Relaxed point defects in Al10Ge2O19 (Cmc21)

Each is one defect in a periodic cell, named by the atoms that it adds and removes. Nearby atoms may have rearranged, and its site needn't be the most stable one. Unless it was free, the lattice is the bulk crystal's, which may come from another functional.

O in place of one Al atom (Al39Ge8O77, charge +1), loosely relaxed in r2SCAN:
124
Lattice="5.8657 0 7.7546 -5.8657 0 7.7546 2.9329 -15.2529 0" pbc="T T T"
O 0.056 -0.773 0.888
O 2.907 -13.029 1.008
Al 1.468 -9.599 1.494
O 2.927 -10.665 2.025
O 0.097 -2.853 2.124
Al 2.91 -12.295 2.676
Ge 2.922 -7.356 3.023
O -1.451 -0.936 3.033
O 1.593 -0.575 3.031
O 1.485 -8.448 3.056
Al 2.946 -3.685 3.539
O 1.463 -12.53 3.572
O 4.365 -12.531 3.587
O -1.437 -4.658 3.747
Ge 0.016 -3.644 3.689
O 1.467 -4.669 3.836
O 2.769 -0.522 3.907
Al 0.02 -8.454 4.038
Al -0.012 -0.702 3.956
O 5.768 -14.576 4.533
O -0.019 -14.49 4.649
O 2.899 -14.438 4.73
O 2.932 -6.659 4.654
O 0 -6.886 4.902
O 0.076 -2.258 4.891
O 2.944 -2.719 4.964
O -2.91 -2.183 5.057
Al 1.377 -13.437 5.222
Al 4.287 -13.344 5.262
Al -1.5 -5.696 5.377
Al 1.465 -5.72 5.438
Al 4.415 -5.736 5.429
O -0.025 -9.275 5.678
O 5.883 -9.335 5.656
O 5.855 -12.387 5.752
O -0.01 -12.284 5.78
O 2.909 -12.245 5.933
O -0.014 -4.666 5.937
O -2.931 -4.791 6.109
O 2.944 -4.964 6.443
Al -2.925 -3.05 6.511
Al 5.864 -10.898 6.632
Al -0.011 -10.83 6.645
Al 2.951 -3.153 6.636
Al 0.004 -3.02 6.571
O 7.31 -14.33 6.847
Ge 5.915 -7.852 6.804
Ge -0.051 -7.817 6.838
O -1.471 -14.27 6.884
O 1.444 -14.273 6.896
O 4.404 -14.307 6.856
O 4.424 -6.888 6.934
O -1.527 -6.829 6.909
O 1.437 -6.855 6.956
O -4.412 -2.773 7.42
O -1.459 -2.745 7.444
O 1.459 -2.708 7.447
O 4.445 -2.702 7.445
Ge -2.927 -11.652 7.575
Ge 2.914 -11.601 7.572
O 7.306 -10.687 7.646
O 1.455 -10.575 7.644
O 4.399 -10.605 7.625
Al -2.938 -14.555 7.75
O -1.451 -10.662 7.669
Al 2.92 -14.51 7.757
Al -0.018 -14.371 7.872
Al 5.861 -14.392 7.866
Al 2.942 -6.716 7.878
Al -2.941 -6.941 7.977
O -0.037 -8.624 8.43
O 5.894 -8.636 8.408
O -2.967 -0.769 8.458
O 2.949 -0.746 8.543
O -2.943 -8.571 8.615
O 0.004 -0.786 8.566
O 2.927 -12.976 8.759
O 2.935 -8.327 8.785
O 5.841 -13.057 8.931
O -0.011 -13.063 8.976
Al -4.325 -1.859 9.013
Al -1.539 -1.813 9.055
Al 1.528 -1.802 9.116
Al 4.381 -1.777 9.119
Al 4.443 -9.571 9.245
Al -1.492 -9.586 9.259
Al 1.424 -9.553 9.254
O -2.944 -6.125 9.529
O 2.947 -5.959 9.542
O 2.921 -10.598 9.746
O 2.964 -2.963 9.662
O -0.024 -2.935 9.781
O -2.938 -2.824 9.808
O 5.87 -10.453 10.073
O -0.016 -10.427 10.117
Al -0.02 -12.203 10.435
Al 2.919 -12.242 10.429
Al 5.852 -12.228 10.417
Al 2.945 -4.425 10.53
O -1.366 -0.654 10.502
Ge 2.939 -7.467 10.648
O -1.507 -8.448 10.811
O 1.437 -8.439 10.79
O 4.434 -8.449 10.791
O 1.47 -0.965 10.773
O 1.466 -12.533 11.339
O 4.364 -12.501 11.323
Ge 0.013 -3.646 11.375
O 1.459 -4.67 11.501
O -1.44 -4.672 11.576
Al -0.017 -0.706 11.639
Al 2.93 -0.848 11.747
Al -0.027 -8.499 11.773
O 2.943 -6.656 12.248
O 2.929 -14.456 12.459
O -0.054 -2.284 12.599
O 0.004 -6.929 12.653
Al 1.558 -13.36 13.016
Al 4.445 -13.439 12.967
Al 1.506 -5.708 13.13
O 2.935 -12.261 13.675
O 0.019 -4.704 13.7
Al 0.003 -3.041 14.277
O 1.528 -6.857 14.645

O in place of one Al atom (Al39Ge8O77, charge -1), loosely relaxed in r2SCAN:
124
Lattice="5.8657 0 7.7546 -5.8657 0 7.7546 2.9329 -15.2529 0" pbc="T T T"
O 0.015 -0.773 0.828
O 2.929 -12.924 0.979
Al 1.371 -9.586 1.484
O 2.928 -10.505 1.99
O 0.022 -2.962 2.043
Al 2.929 -12.175 2.64
Al 2.97 -4.392 2.851
O 1.466 -8.432 3.043
O 1.483 -0.969 3.033
O -1.473 -0.95 3.007
Ge 2.914 -7.352 3.109
O 1.496 -12.469 3.542
O 4.356 -12.483 3.552
Ge 0.025 -3.594 3.677
O -1.422 -4.636 3.784
O 1.513 -4.564 3.88
Al 0 -0.713 3.887
Al 2.944 -0.874 4.006
Al 0.035 -8.343 4.086
O 5.863 -14.489 4.619
O 0.004 -14.44 4.613
O 2.922 -14.448 4.679
O 0.092 -6.759 4.791
O 2.955 -6.701 4.76
O -0.004 -2.253 4.907
O -2.925 -2.085 5.126
O 2.955 -2.145 5.145
Al 4.43 -13.46 5.187
Al 1.429 -13.416 5.192
Al -1.471 -5.672 5.45
Al 1.482 -5.638 5.454
Al 4.394 -5.649 5.483
O 5.711 -9.36 5.633
O 0.057 -9.196 5.697
O 5.847 -12.311 5.76
O 0.002 -12.232 5.76
O 2.918 -12.257 5.854
O 0.007 -4.633 5.97
O -2.942 -4.738 6.086
O 2.95 -4.797 6.313
Al -2.922 -3.008 6.546
Al 0.002 -10.774 6.625
Al -0.001 -2.988 6.582
Al 2.948 -2.997 6.607
Al 5.807 -10.884 6.656
Ge 5.788 -7.895 6.774
O -1.482 -6.838 6.831
O 4.397 -14.286 6.871
O 7.331 -14.278 6.88
O -1.454 -14.246 6.888
O 1.456 -14.247 6.882
Ge -0.054 -7.75 6.916
O 1.465 -6.8 6.989
O 4.393 -6.811 7.001
Ge 2.891 -11.672 7.494
Ge -2.945 -11.623 7.47
O 4.457 -2.769 7.479
O -4.39 -2.739 7.478
O -1.452 -2.721 7.464
O 1.447 -2.735 7.475
O -1.484 -10.578 7.624
O 7.292 -10.644 7.618
O 1.464 -10.601 7.664
O 4.342 -10.635 7.658
Al -2.927 -14.523 7.762
Al 2.928 -14.543 7.753
Al 5.863 -14.424 7.846
Al 0.002 -14.375 7.874
Al 2.918 -6.77 7.957
O -3.672 -7.151 8.1
O 5.792 -8.654 8.392
O 0.006 -8.63 8.466
O -3.166 -8.43 8.52
O 2.945 -0.787 8.506
O 0.003 -0.783 8.581
O -2.922 -0.731 8.552
O 2.922 -12.97 8.754
O 2.923 -8.362 8.82
O 5.852 -13.125 8.955
O 0 -13.042 8.953
Al -4.344 -1.801 9.112
Al -1.505 -1.799 9.106
Al 1.513 -1.808 9.104
Al 4.382 -1.812 9.108
Al -1.422 -9.569 9.241
Al 1.442 -9.586 9.285
Al 4.401 -9.614 9.281
O 2.949 -5.98 9.584
O 2.94 -2.978 9.686
O -2.911 -2.947 9.711
O 2.91 -10.575 9.837
O -2.825 -5.96 9.849
O 0.002 -2.981 9.759
O 5.851 -10.501 10.02
O -0.019 -10.434 10.124
Al 5.859 -12.268 10.411
Al -0.008 -12.236 10.44
Al 2.923 -12.241 10.427
Al 2.956 -4.425 10.576
Ge 2.945 -7.48 10.703
O 4.447 -8.46 10.829
O -1.511 -8.426 10.758
O 1.432 -8.444 10.828
O -1.447 -0.996 10.802
O 1.477 -0.978 10.777
O 1.481 -12.514 11.32
O 4.371 -12.504 11.31
Ge 0.014 -3.597 11.384
O 1.433 -4.676 11.511
O -1.44 -4.588 11.673
Al 2.942 -0.821 11.745
Al 0.019 -0.74 11.684
Al -0.055 -8.5 11.772
O 2.947 -6.626 12.253
O 2.942 -14.465 12.455
O -0.002 -6.944 12.707
O 0.042 -2.326 12.677
Al 1.424 -13.461 12.955
Al 4.439 -13.423 12.96
Al 1.555 -5.681 13.137
O 2.932 -12.26 13.604
O 0.074 -4.767 13.808
Al 0.04 -3.076 14.354
O 1.624 -7.272 14.475

O in place of one Al atom (Al39Ge8O77, charge -3), loosely relaxed in r2SCAN:
124
Lattice="5.8657 0 7.7546 -5.8657 0 7.7546 2.9329 -15.2529 0" pbc="T T T"
O 0.017 -0.835 0.778
O 2.954 -13.084 1.018
Al 1.489 -9.618 1.581
O 2.957 -10.782 1.968
O 0.017 -2.934 2.076
Al 2.953 -12.375 2.691
Ge 2.967 -7.483 2.794
O -1.467 -0.911 2.989
O 1.498 -0.927 3.013
O 1.473 -8.557 3.149
O 1.51 -12.509 3.607
O 4.402 -12.524 3.6
O -1.431 -4.652 3.712
Ge 0.033 -3.634 3.696
O 1.52 -4.593 3.762
Al 0.01 -0.718 3.88
Al 2.947 -0.829 4.014
Al 0.036 -8.361 4.103
O 2.944 -6.696 4.519
O 0.004 -14.407 4.616
O 2.949 -14.452 4.689
O 5.888 -14.45 4.656
O 0.039 -6.745 4.702
O 0.002 -2.245 4.892
Al 1.442 -13.424 5.235
Al 4.459 -13.43 5.238
O 2.934 -2.078 5.18
O -2.904 -1.986 5.176
Al 1.511 -5.722 5.294
Al 4.372 -5.708 5.312
Al -1.474 -5.688 5.386
O 0.002 -9.182 5.739
O 0.019 -12.243 5.812
O 5.872 -12.229 5.814
O 5.894 -9.137 5.8
O 0.037 -4.615 5.827
O 2.941 -12.282 5.906
O -2.924 -4.684 5.966
O 2.936 -4.83 6.184
Al -2.913 -3.005 6.534
Al 0.003 -10.763 6.647
Al 2.944 -3.058 6.567
Al 0.013 -3.02 6.557
Al 5.887 -10.742 6.661
O -1.466 -6.757 6.839
O -1.427 -14.315 6.877
O 1.472 -14.284 6.889
O 4.422 -14.274 6.903
O 7.322 -14.305 6.891
O 4.32 -6.902 6.861
O 1.469 -6.845 6.906
Ge -0.094 -7.737 6.97
Ge 5.927 -7.662 7.086
Ge 2.935 -11.639 7.53
O -4.391 -2.777 7.467
O -1.428 -2.781 7.464
O 1.453 -2.807 7.48
O 4.434 -2.821 7.479
Ge -2.914 -11.639 7.638
O 1.494 -10.582 7.639
Al -2.916 -14.58 7.726
O -1.449 -10.603 7.657
O 4.388 -10.611 7.656
O 7.344 -10.625 7.675
Al 2.944 -14.542 7.768
Al 0.016 -14.453 7.868
Al 5.878 -14.46 7.88
Al 2.911 -6.826 7.896
O 6.774 -6.217 7.892
O 5.852 -8.704 8.513
O 0.018 -8.613 8.51
O -2.91 -0.808 8.509
O 2.945 -0.834 8.486
O 0.013 -0.804 8.557
O 2.937 -12.975 8.768
O 2.924 -8.376 8.837
O 0.028 -13.198 9.02
O -2.919 -8.523 8.964
O 5.863 -13.238 9.064
Al -4.337 -1.847 9.112
Al -1.492 -1.843 9.115
Al 1.512 -1.84 9.11
Al 4.383 -1.846 9.106
Al 4.463 -9.653 9.316
Al -1.458 -9.602 9.329
Al 1.419 -9.615 9.303
O 2.941 -6.013 9.526
O -2.727 -5.982 9.674
O -2.913 -2.955 9.702
O 2.947 -2.974 9.696
O 2.933 -10.61 9.796
O 0.01 -2.933 9.827
O 0.014 -10.56 10.005
O 5.881 -10.574 10.043
Al 0.015 -12.286 10.442
Al 2.939 -12.248 10.449
Al 5.878 -12.305 10.472
Al -2.892 -4.48 10.475
Al 2.955 -4.462 10.513
Ge 2.939 -7.525 10.678
O -1.462 -0.937 10.781
O 1.492 -0.922 10.756
O -1.429 -8.57 10.927
O 1.441 -8.518 10.873
O 4.431 -8.527 10.859
O 1.503 -12.481 11.36
O 4.37 -12.464 11.368
O 1.457 -4.634 11.451
Ge 0.003 -3.595 11.462
O -1.49 -4.53 11.587
Al 2.948 -0.781 11.737
Al 0.02 -0.697 11.65
Al -0.009 -8.356 11.913
O 2.939 -6.635 12.209
O 2.944 -14.431 12.453
O 0.004 -6.734 12.516
O 0.04 -2.225 12.674
Al 1.444 -13.41 13.007
Al 4.439 -13.405 13.004
Al 1.515 -5.643 13.079
O 0.018 -4.617 13.594
O 2.949 -12.29 13.741
Al 0.026 -3.028 14.336
O 1.691 -6.917 14.483

O in place of one Al atom (Al39Ge8O77, charge -5), loosely relaxed in r2SCAN:
124
Lattice="5.8657 0 7.7546 -5.8657 0 7.7546 2.9329 -15.2529 0" pbc="T T T"
O 0.014 -0.842 0.787
O 2.957 -13.097 1.034
Al 1.461 -9.612 1.562
O 2.96 -10.793 1.949
O -0.018 -2.91 2.126
Al 2.953 -12.369 2.703
Ge 2.952 -7.5 2.752
O 1.502 -0.914 3.02
O -1.464 -0.843 2.991
O 1.452 -8.569 3.136
O 1.512 -12.482 3.627
O 4.401 -12.501 3.619
O -1.514 -4.732 3.67
O 1.467 -4.632 3.692
Ge -0.052 -3.709 3.72
Al 0.011 -0.727 3.891
Al 2.946 -0.813 4.028
Al -0.007 -8.392 4.096
O 2.927 -6.705 4.436
O 0.009 -14.38 4.62
O 2.956 -14.448 4.699
O 5.885 -14.43 4.661
O -0.011 -6.778 4.725
O -0.024 -2.252 4.886
Al 1.506 -5.743 5.24
Al 4.352 -5.745 5.245
O 2.938 -2.022 5.227
O -2.909 -1.875 5.249
Al 1.445 -13.412 5.257
Al 4.457 -13.413 5.261
Al -1.527 -5.721 5.455
O 0.013 -4.591 5.74
O 0.011 -12.242 5.83
O 5.882 -12.226 5.829
O -0.003 -9.182 5.757
O 5.905 -9.142 5.809
O 2.941 -12.303 5.964
O 2.937 -4.771 5.963
O -2.921 -4.615 5.985
Al 2.943 -3.092 6.561
Al -2.915 -2.954 6.559
Al 0.019 -3.026 6.551
Al 0.006 -10.751 6.654
Al 5.889 -10.725 6.667
O 4.237 -6.978 6.711
O 1.518 -6.873 6.801
O -1.426 -14.326 6.89
O 1.463 -14.306 6.899
O 4.428 -14.287 6.912
O 7.322 -14.305 6.902
Ge -0.044 -7.709 6.968
O -1.338 -6.615 7.015
Ge 5.853 -7.616 7.076
O -4.413 -2.789 7.484
O -1.412 -2.795 7.484
O 1.456 -2.822 7.483
O 4.43 -2.829 7.482
Ge 2.937 -11.623 7.597
O 1.471 -10.618 7.644
Al -2.917 -14.587 7.739
Ge -2.91 -11.635 7.663
O -1.45 -10.604 7.654
O 4.414 -10.641 7.658
O 7.351 -10.627 7.669
Al 2.944 -14.558 7.77
Al 0.014 -14.484 7.883
Al 5.879 -14.467 7.893
Al 2.916 -6.858 7.896
O 6.417 -6.069 7.996
O 5.848 -8.689 8.494
O 0.037 -8.608 8.506
O -2.913 -0.844 8.508
O 2.944 -0.836 8.48
O 0.014 -0.822 8.558
O 2.935 -8.478 8.659
O 2.937 -13.026 8.786
O 2.962 -5.41 8.769
O -2.917 -8.548 8.944
O 0.014 -13.259 9.067
O 5.878 -13.267 9.098
Al -4.352 -1.869 9.138
Al -1.481 -1.865 9.141
Al 4.367 -1.853 9.136
Al 1.524 -1.849 9.139
Al -1.427 -9.593 9.319
Al 1.471 -9.554 9.319
Al 4.412 -9.58 9.32
O -2.825 -6.003 9.607
O 2.934 -10.679 9.717
O -2.916 -2.967 9.72
O 2.945 -2.875 9.816
O 0.041 -2.915 9.881
O 0.016 -10.577 9.967
O 5.878 -10.586 9.993
Al 2.957 -4.555 10.253
Al 0.017 -12.278 10.446
Al 2.941 -12.27 10.45
Al 5.877 -12.287 10.476
Al -2.914 -4.518 10.454
O -1.472 -0.919 10.784
O 1.487 -0.851 10.755
O -1.409 -8.555 10.91
Ge 2.943 -7.367 10.898
O 1.49 -8.659 10.964
O 4.382 -8.673 10.955
O 1.506 -12.479 11.37
O 4.369 -12.46 11.38
O 1.533 -4.726 11.405
O -1.44 -4.618 11.473
Ge 0.073 -3.687 11.489
Al 2.947 -0.755 11.731
Al 0.015 -0.716 11.657
Al 0.038 -8.388 11.91
O 2.938 -14.44 12.466
O 0.047 -6.768 12.557
O 2.924 -6.85 12.669
O 0.052 -2.241 12.659
Al 1.444 -13.404 13.02
Al 4.44 -13.404 13.016
Al 1.565 -5.665 13.127
O 0.034 -4.587 13.488
O 2.953 -12.307 13.766
Al 0.014 -3.038 14.328
O 1.563 -6.71 14.73

O in place of one Al atom (Al39Ge8O77, charge -2, atomic moments summing to 0.9 μB), loosely relaxed in r2SCAN:
124
Lattice="5.8657 0 7.7546 -5.8657 0 7.7546 2.9329 -15.2529 0" pbc="T T T"
O 1.271 -5.964 0.414
O 0.017 -0.826 0.788
O 2.953 -13.062 1.007
Al 1.498 -9.596 1.559
O 2.959 -10.743 1.992
O 0.009 -2.965 2.04
Al 2.954 -12.351 2.683
Ge 2.943 -7.483 2.815
O 1.488 -0.961 3.012
O -1.467 -0.941 2.988
O 1.46 -8.538 3.142
O 1.499 -12.511 3.579
O 4.405 -12.539 3.586
O -1.442 -4.658 3.744
Ge 0.015 -3.626 3.667
O 1.503 -4.587 3.798
Al 0.006 -0.725 3.878
Al 2.949 -0.864 3.994
Al 0.035 -8.366 4.116
O 2.963 -6.691 4.544
O 5.891 -14.491 4.639
O 0.007 -14.431 4.614
O 2.943 -14.459 4.678
O 0.039 -6.755 4.738
O -0.007 -2.266 4.884
O 2.954 -2.148 5.123
O -2.92 -2.041 5.129
Al 4.461 -13.465 5.215
Al 1.439 -13.428 5.215
Al 1.494 -5.714 5.332
Al -1.467 -5.691 5.429
Al 4.353 -5.689 5.37
O 5.894 -9.294 5.725
O 0.006 -9.193 5.743
O 5.879 -12.295 5.802
O 0.02 -12.246 5.793
O 2.946 -12.279 5.887
O 0.027 -4.642 5.895
O -2.924 -4.696 6.015
O 2.928 -4.827 6.21
Al -2.918 -2.991 6.531
Al 0.006 -10.779 6.647
Al 0.007 -3.02 6.555
Al 2.938 -3.044 6.561
Al 5.893 -10.857 6.695
O -1.427 -14.303 6.872
O 1.472 -14.277 6.88
O 4.42 -14.296 6.884
O 7.335 -14.321 6.874
Ge 5.836 -7.82 6.858
O -1.496 -6.801 6.852
O 1.471 -6.845 6.928
O 4.357 -6.834 6.939
Ge -0.092 -7.747 6.966
O -4.402 -2.763 7.449
O -1.437 -2.751 7.449
Ge 2.933 -11.644 7.511
O 1.452 -2.768 7.457
O 4.43 -2.8 7.461
Ge -2.9 -11.649 7.602
O 1.494 -10.585 7.644
O 4.388 -10.603 7.641
Al -2.91 -14.576 7.726
O -1.446 -10.599 7.663
O 7.361 -10.619 7.664
Al 2.944 -14.538 7.756
Al 0.018 -14.422 7.865
Al 5.883 -14.441 7.858
Al 2.904 -6.81 7.933
O 5.86 -8.623 8.441
O 0.021 -8.614 8.512
O -2.919 -0.781 8.517
O 2.949 -0.807 8.496
O 0.01 -0.793 8.56
O 2.946 -12.968 8.755
O 2.94 -8.371 8.825
O 5.873 -13.158 8.986
O 0.03 -13.128 8.98
O -2.921 -8.487 8.96
Al -4.343 -1.835 9.099
Al -1.497 -1.822 9.093
Al 1.513 -1.819 9.088
Al 4.38 -1.835 9.093
Al -1.464 -9.589 9.32
Al 1.436 -9.611 9.29
Al 4.453 -9.612 9.289
O 2.929 -6.004 9.569
O -2.829 -5.962 9.695
O -2.912 -2.956 9.693
O 2.937 -2.98 9.676
O 2.942 -10.595 9.801
O 0.01 -2.963 9.764
O 5.879 -10.523 10.007
O 0.018 -10.511 10.065
Al 0.017 -12.268 10.436
Al 5.881 -12.27 10.427
Al 2.945 -12.243 10.436
Al -2.909 -4.449 10.519
Al 2.948 -4.439 10.537
Ge 2.957 -7.499 10.711
O 4.445 -8.492 10.849
O -1.451 -0.973 10.775
O 1.487 -0.952 10.752
O -1.427 -8.514 10.91
O 1.464 -8.493 10.851
O 1.507 -12.499 11.343
O 4.387 -12.473 11.337
Ge -0.004 -3.589 11.393
O 1.432 -4.662 11.472
O -1.446 -4.609 11.571
Al 0.022 -0.711 11.647
Al 2.946 -0.798 11.727
Al 0.016 -8.465 11.852
O 2.908 -6.657 12.281
O 2.955 -14.446 12.442
O 0.035 -2.277 12.648
O 0.072 -6.914 12.73
Al 1.449 -13.447 12.982
Al 4.449 -13.412 12.983
Al 1.53 -5.607 13.106
O 2.953 -12.286 13.709
O 0.006 -4.682 13.668
Al 0.016 -3.042 14.322
O 1.437 -6.701 14.769

O in place of one Ge atom (Al40Ge7O77, charge -2), loosely relaxed in r2SCAN:
124
Lattice="5.8657 0 7.7546 -5.8657 0 7.7546 2.9329 -15.2529 0" pbc="T T T"
O -0.012 -0.832 0.767
O 2.903 -13.036 1.025
Al 1.461 -9.537 1.63
O 2.926 -10.686 1.987
O 0.027 -2.97 2.026
Al 2.901 -12.289 2.689
O -1.482 -0.952 2.981
O 1.46 -0.911 3.001
O 1.381 -8.681 3.15
O 3.603 -7.208 3.324
O 1.453 -12.509 3.581
O 4.348 -12.506 3.595
Ge 0.062 -3.658 3.633
O -1.407 -4.688 3.731
O 1.514 -4.714 3.74
Al -0.016 -0.726 3.88
Al 2.93 -0.834 3.978
Al 0.045 -8.434 4.086
O 5.859 -14.459 4.63
O -0.027 -14.449 4.633
O 2.904 -14.467 4.695
O 3.155 -6.875 4.658
O 0.006 -6.86 4.917
O 0.012 -2.306 4.86
O -2.922 -2.072 5.107
O 2.926 -2.093 5.139
Al 1.404 -13.429 5.221
Al 4.422 -13.448 5.221
Al 1.482 -5.701 5.341
Al -1.485 -5.667 5.387
Al 4.437 -5.665 5.386
O 5.902 -9.251 5.749
O -0.015 -12.262 5.8
O 5.834 -12.273 5.813
O -0.071 -9.228 5.759
O 2.898 -12.28 5.899
O 0.017 -4.663 5.892
O -2.913 -4.714 6.032
O 2.931 -4.832 6.119
Al -2.924 -2.992 6.528
Al 2.931 -3.038 6.542
Al -0.004 -3.023 6.55
Al -0.041 -10.809 6.666
Al 5.853 -10.823 6.699
O -1.463 -14.279 6.899
O 1.441 -14.257 6.903
O 4.391 -14.304 6.876
O 7.3 -14.319 6.876
Ge -0.036 -7.764 6.879
Ge 5.909 -7.766 6.892
O -1.516 -6.793 6.929
O 1.512 -6.832 6.92
O 4.425 -6.754 6.998
O -1.448 -2.749 7.45
Ge 2.886 -11.625 7.517
O -4.397 -2.754 7.453
O 1.443 -2.824 7.459
O 4.424 -2.84 7.456
Ge -2.953 -11.623 7.61
O 4.323 -10.565 7.609
Al -2.951 -14.551 7.747
O -1.463 -10.626 7.695
O 1.432 -10.576 7.667
O 7.31 -10.621 7.674
Al 2.922 -14.527 7.763
Al 5.848 -14.485 7.849
Al -0.013 -14.362 7.89
Al 2.949 -6.823 7.948
Al -2.933 -6.876 8.067
O 5.835 -8.588 8.461
O -0.031 -8.541 8.496
O 2.93 -0.863 8.455
O 0.005 -0.802 8.541
O -2.932 -0.737 8.515
O -2.936 -8.508 8.645
O 2.922 -12.953 8.76
O 2.917 -8.375 8.814
O 0.002 -13.049 8.996
O 5.823 -13.29 9.05
Al 4.364 -1.852 9.086
Al -4.348 -1.796 9.098
Al -1.514 -1.789 9.1
Al 1.497 -1.844 9.088
O -2.913 -5.618 9.164
Al 1.388 -9.57 9.291
Al 4.425 -9.621 9.275
Al -1.565 -9.527 9.301
O 2.939 -6.005 9.575
O 2.934 -2.998 9.687
O 2.878 -10.58 9.795
O -0.007 -2.96 9.773
O -2.928 -2.866 9.754
O 5.795 -10.602 9.906
O -0.076 -10.392 10.135
Al 5.83 -12.299 10.417
Al 2.903 -12.222 10.443
Al -2.905 -4.461 10.382
Al -0.038 -12.196 10.464
Al 2.945 -4.45 10.556
Ge 2.947 -7.499 10.713
O 1.472 -0.954 10.744
O 1.428 -8.44 10.837
O -1.462 -0.917 10.763
O 4.407 -8.507 10.859
O -1.562 -8.552 11.06
O 4.34 -12.48 11.35
O 1.459 -12.451 11.355
Ge -0.019 -3.622 11.39
O 1.434 -4.676 11.492
O -1.476 -4.648 11.526
Al 0.008 -0.703 11.643
Al 2.93 -0.806 11.721
Al 0.011 -8.454 11.881
O 2.949 -6.654 12.283
O 2.923 -14.441 12.45
O 0.006 -2.282 12.631
O 0.04 -6.871 12.687
Al 1.413 -13.423 12.992
Al 4.411 -13.413 12.993
Al 1.524 -5.666 13.147
O 2.914 -12.279 13.719
O 0.033 -4.656 13.662
Al 0.02 -3.014 14.315
O 1.537 -6.811 14.679

O in place of one Ge atom (Al40Ge7O77, charge -4), loosely relaxed in r2SCAN:
124
Lattice="5.8657 0 7.7546 -5.8657 0 7.7546 2.9329 -15.2529 0" pbc="T T T"
O 0.006 -0.806 0.849
O 2.937 -12.997 1.015
Al 1.429 -9.594 1.577
O 2.933 -10.655 1.983
O 0.004 -2.989 2.043
Al 2.936 -12.292 2.71
Al 2.98 -4.457 2.807
Ge 2.939 -7.537 2.951
O -1.505 -1.011 3.054
O 1.518 -1.029 3.059
O 1.51 -8.609 3.239
O 1.476 -12.439 3.604
O 4.396 -12.438 3.604
Ge 0.002 -3.611 3.673
O -1.482 -4.598 3.811
O 1.495 -4.593 3.815
Al 0.006 -0.733 3.874
Al -0.045 -8.348 4.048
Al 3.014 -0.86 4.042
O 2.941 -6.606 4.49
O -0.014 -14.436 4.604
O 2.938 -14.435 4.577
O 5.887 -14.443 4.604
O 0.012 -6.725 4.639
O 0.003 -2.285 4.91
O -2.933 -2.177 5.127
O 2.936 -2.182 5.15
Al 1.45 -13.441 5.27
Al 4.422 -13.444 5.269
Al -1.454 -5.754 5.373
Al 1.441 -5.731 5.358
Al 4.454 -5.728 5.359
O -0.266 -9.203 5.586
O 2.936 -12.368 5.904
O 0.026 -12.292 5.882
O 5.845 -12.3 5.885
O 0 -4.689 5.955
O -2.93 -4.912 6.246
O 2.931 -4.936 6.314
Al 0.005 -10.757 6.584
Al 5.857 -10.766 6.588
Al -2.948 -3.081 6.567
Al 2.953 -3.074 6.596
Al 0 -3.031 6.567
O -1.446 -6.981 6.846
O 4.404 -6.969 6.849
O 1.461 -14.404 6.862
O 4.41 -14.406 6.862
O -1.461 -14.323 6.859
O 7.336 -14.32 6.86
O 1.438 -6.924 6.863
Ge 0.076 -8.091 7.077
Ge 5.791 -8.1 7.074
O 2.936 -12.337 7.396
O 1.162 -9.756 7.444
O 4.704 -9.771 7.45
O 4.422 -2.851 7.526
O -4.41 -2.844 7.514
O -1.45 -2.79 7.452
O 1.447 -2.793 7.463
Ge -2.933 -11.585 7.598
O -1.473 -10.53 7.639
O 7.338 -10.533 7.642
Al -2.928 -14.561 7.747
Al 0.016 -14.462 7.838
Al 5.857 -14.452 7.835
Al 2.936 -14.169 7.848
Al 2.933 -6.705 7.827
Al -2.931 -6.87 7.856
O -2.956 -0.832 8.488
O 2.964 -0.824 8.479
O 0 -0.724 8.607
O -0.228 -8.274 8.806
O 6.082 -8.276 8.808
O 2.93 -8.243 8.834
O -2.933 -8.378 8.893
O -0.004 -13.235 9.039
O 5.872 -13.222 9.036
Al -4.344 -1.848 9.123
Al -1.493 -1.811 9.072
Al 1.497 -1.798 9.075
Al 4.353 -1.836 9.125
Al 1.464 -9.609 9.224
Al 4.412 -9.601 9.226
Al -1.428 -9.599 9.33
O 2.915 -5.909 9.519
O 2.932 -13.704 9.604
O -2.916 -6.021 9.557
O 2.938 -10.627 9.656
O -2.902 -3.004 9.684
O 2.905 -2.966 9.7
O 0.001 -2.973 9.753
O 0.024 -10.543 9.91
O 5.846 -10.534 9.927
Al 0.016 -12.269 10.431
Al 5.854 -12.264 10.434
Al 2.935 -12.197 10.511
Ge 2.925 -7.472 10.607
Al 2.887 -4.408 10.589
Al 2.93 -15.161 10.676
O -1.457 -0.927 10.726
O 1.46 -0.91 10.722
O 1.481 -8.529 10.813
O 4.382 -8.514 10.816
O -1.509 -8.623 10.992
O 1.45 -12.27 11.437
O 4.419 -12.27 11.438
Ge -0.001 -3.43 11.443
O -1.443 -4.56 11.595
O 1.431 -4.562 11.593
Al 0.045 -8.363 11.803
Al 2.86 -0.848 11.785
O 2.925 -6.621 12.196
O 2.934 -14.295 12.251
O -0.009 -6.741 12.385
O -0.005 -2.363 12.805
Al 1.445 -13.402 12.968
Al 4.426 -13.402 12.969
Al 1.429 -5.751 13.131
O 0.258 -9.22 13.339
O 2.935 -12.273 13.74
O 0.005 -4.815 13.864
Al 0.004 -3.132 14.375
O 1.469 -7.026 14.592
